Relaxed crystal structures

B5C3N4 (R-3m), relaxed in r2SCAN:
{"group": "R-3m", "cell": {"a": 5.052, "c": 31.333}, "sites": [["C", "18h", 0.1592, 0.8408, 0], ["B", "6c", 0, 0, 0.3333], ["N", "6c", 0, 0, 0.1118], ["N", "18h", 0.5, 0.5, 0.1117], ["B", "6c", 0, 0, 0.2216], ["B", "18h", 0.1666, 0.8334, 0.1117]]}

AlB3C3N2 (Aem2), relaxed in r2SCAN:
{"group": "Aem2", "cell": {"a": 11.559, "b": 5.065, "c": 8.822}, "sites": [["Al", "4c", 0.1728, 0.25, 0.17], ["B", "4c", -0.0055, 0.25, 0.0061], ["C", "4a", 0, 0, 0.0939], ["C", "4a", 0, 0, 0.255], ["C", "4c", 0.0058, 0.25, 0.3347], ["B", "4c", 0.4997, 0.25, -0.0017], ["N", "4b", 0.5, 0, 0.0818], ["B", "4b", 0.5, 0, 0.2483], ["N", "4c", 0.5007, 0.25, 0.3318]]}

AlB11C3N10 (Aem2), relaxed in r2SCAN:
{"group": "Aem2", "cell": {"a": 25.341, "b": 5.023, "c": 8.717}, "sites": [["Al", "4c", 0.0788, 0.25, 0.1645], ["B", "4c", -0.0027, 0.25, 0.0024], ["C", "4a", 0, 0, 0.09], ["C", "4a", 0, 0, 0.2515], ["C", "4c", 0.0028, 0.25, 0.3312], ["B", "4c", 0.2282, 0.25, 0.9983], ["B", "4c", 0.7716, 0.25, 0.9983], ["N", "8d", 0.2283, 0, 0.0817], ["B", "8d", 0.2282, 0, 0.2483], ["N", "4c", 0.2283, 0.25, 0.3317], ["N", "4c", 0.772, 0.25, 0.3317], ["N", "4c", 0.3642, 0.25, 0.9978], ["N", "4c", 0.6358, 0.25, 0.9978], ["B", "8d", 0.3642, 0, 0.0812], ["N", "8d", 0.3642, 0, 0.2478], ["B", "4c", 0.3642, 0.25, 0.3312], ["B", "4c", 0.6358, 0.25, 0.3312], ["B", "4c", 0.5, 0.25, 0.9982], ["N", "4b", 0.5, 0, 0.0816], ["B", "4b", 0.5, 0, 0.2482], ["N", "4c", 0.5, 0.25, 0.3316]]}

AlB4C6N2 (Amm2), relaxed in r2SCAN:
{"group": "Amm2", "cell": {"a": 12.449, "b": 5.101, "c": 8.864}, "sites": [["Al", "4c", 0.1015, 0, 0.425], ["B", "8f", 0.2307, 0.2466, 0.0064], ["C", "4c", 0.2325, 0, 0.0922], ["C", "4c", 0.2172, 0, 0.5924], ["C", "4c", 0.2265, 0, 0.2485], ["C", "4c", 0.2154, 0, 0.7526], ["C", "8f", 0.2189, 0.2512, 0.3325], ["N", "4e", 0.5, 0.2501, 0.1781], ["N", "2b", 0.5, 0, 0.4281], ["N", "2b", 0.5, 0, 0.928], ["B", "4e", 0.5, 0.2501, 0.3446], ["B", "2b", 0.5, 0, 0.0947], ["B", "2b", 0.5, 0, 0.5947]]}

AlB12C6N10 (Amm2), relaxed in r2SCAN:
{"group": "Amm2", "cell": {"a": 26.195, "b": 5.041, "c": 8.765}, "sites": [["Al", "4c", 0.0481, 0, 0.1652], ["B", "4c", 0.1107, 0, 0.0039], ["B", "4c", 0.1035, 0, 0.5056], ["C", "8f", 0.1052, 0.2511, 0.0926], ["C", "8f", 0.1084, 0.2548, 0.2546], ["C", "4c", 0.105, 0, 0.3348], ["C", "4c", 0.1092, 0, 0.8341], ["N", "8f", 0.2373, 0.25, 0.4196], ["N", "4c", 0.2372, 0, 0.1696], ["N", "4c", 0.2372, 0, 0.6696], ["B", "8f", 0.2373, 0.25, 0.0861], ["B", "4c", 0.2373, 0, 0.3362], ["B", "4c", 0.2372, 0, 0.8361], ["B", "8f", 0.3686, 0.25, 0.4188], ["B", "4c", 0.3686, 0, 0.1688], ["B", "4c", 0.3686, 0, 0.6688], ["N", "8f", 0.3686, 0.25, 0.0854], ["N", "4c", 0.3686, 0, 0.3354], ["N", "4c", 0.3686, 0, 0.8354], ["N", "4e", 0.5, 0.25, 0.4195], ["N", "2b", 0.5, 0, 0.1695], ["N", "2b", 0.5, 0, 0.6695], ["B", "4e", 0.5, 0.25, 0.0861], ["B", "2b", 0.5, 0, 0.3361], ["B", "2b", 0.5, 0, 0.8361]]}

Al2B7C8N3 (Amm2), relaxed in r2SCAN:
{"group": "Amm2", "cell": {"a": 12.39, "b": 7.776, "c": 4.472}, "sites": [["Al", "4c", 0.1019, 0, 0], ["C", "4c", 0.2246, 0, 0.3427], ["B", "8f", 0.2288, 0.1684, 0.8381], ["C", "4c", 0.2224, 0, 0.6654], ["C", "8f", 0.2226, 0.1587, 0.1799], ["N", "2b", 0.5, 0, 0.01], ["N", "4e", 0.5, 0.3333, 0.0099], ["B", "2b", 0.5, 0, 0.6767], ["B", "4e", 0.5, 0.1665, 0.1764]]}

AlSiCN (P3m1), relaxed in r2SCAN:
{"group": "P3m1", "cell": {"a": 3.087, "c": 15.102}, "sites": [["N", "1b", "1/3", "2/3", 0], ["Al", "1c", "2/3", "1/3", 0.0428], ["N", "1c", "2/3", "1/3", 0.1658], ["Al", "1b", "1/3", "2/3", 0.2097], ["N", "1b", "1/3", "2/3", 0.3327], ["Al", "1c", "2/3", "1/3", 0.377], ["C", "1c", "2/3", "1/3", 0.5096], ["Si", "1b", "1/3", "2/3", 0.5472], ["C", "1b", "1/3", "2/3", 0.6763], ["Si", "1c", "2/3", "1/3", 0.714], ["C", "1c", "2/3", "1/3", 0.843], ["Si", "1b", "1/3", "2/3", 0.8803]]}

AlSiCN (P3m1), relaxed in r2SCAN:
{"group": "P3m1", "cell": {"a": 3.087, "c": 25.177}, "sites": [["N", "1b", "1/3", "2/3", 0], ["Al", "1c", "2/3", "1/3", 0.0257], ["N", "1c", "2/3", "1/3", 0.0994], ["Al", "1b", "1/3", "2/3", 0.1258], ["N", "1b", "1/3", "2/3", 0.1996], ["Al", "1c", "2/3", "1/3", 0.2259], ["N", "1c", "2/3", "1/3", 0.2996], ["Al", "1b", "1/3", "2/3", 0.326], ["N", "1b", "1/3", "2/3", 0.3997], ["Al", "1c", "2/3", "1/3", 0.4263], ["C", "1c", "2/3", "1/3", 0.5058], ["Si", "1b", "1/3", "2/3", 0.5284], ["C", "1b", "1/3", "2/3", 0.6058], ["Si", "1c", "2/3", "1/3", 0.6284], ["C", "1c", "2/3", "1/3", 0.7058], ["Si", "1b", "1/3", "2/3", 0.7284], ["C", "1b", "1/3", "2/3", 0.8058], ["Si", "1c", "2/3", "1/3", 0.8284], ["C", "1c", "2/3", "1/3", 0.9058], ["Si", "1b", "1/3", "2/3", 0.9282]]}

AlB12C6N10 (Pmm2), relaxed in r2SCAN:
{"group": "Pmm2", "cell": {"a": 2.532, "b": 23.988, "c": 4.375}, "sites": [["Al", "1a", 0, 0, 0], ["B", "1b", 0, 0.5, 0.29], ["B", "1d", 0.5, 0.5, 0.79], ["B", "2g", 0, 0.2131, 0.2907], ["B", "2g", 0, 0.3566, 0.9577], ["B", "2h", 0.5, 0.076, 0.13], ["B", "2h", 0.5, 0.2131, 0.7905], ["B", "2h", 0.5, 0.3566, 0.4577], ["C", "2g", 0, 0.07, 0.6205], ["C", "2g", 0, 0.0711, 0.3005], ["C", "2h", 0.5, 0.0712, 0.7829], ["N", "1b", 0, 0.5, 0.9565], ["N", "1d", 0.5, 0.5, 0.4565], ["N", "2g", 0, 0.2131, 0.9571], ["N", "2g", 0, 0.3566, 0.2912], ["N", "2h", 0.5, 0.2132, 0.4571], ["N", "2h", 0.5, 0.3566, 0.7912]]}
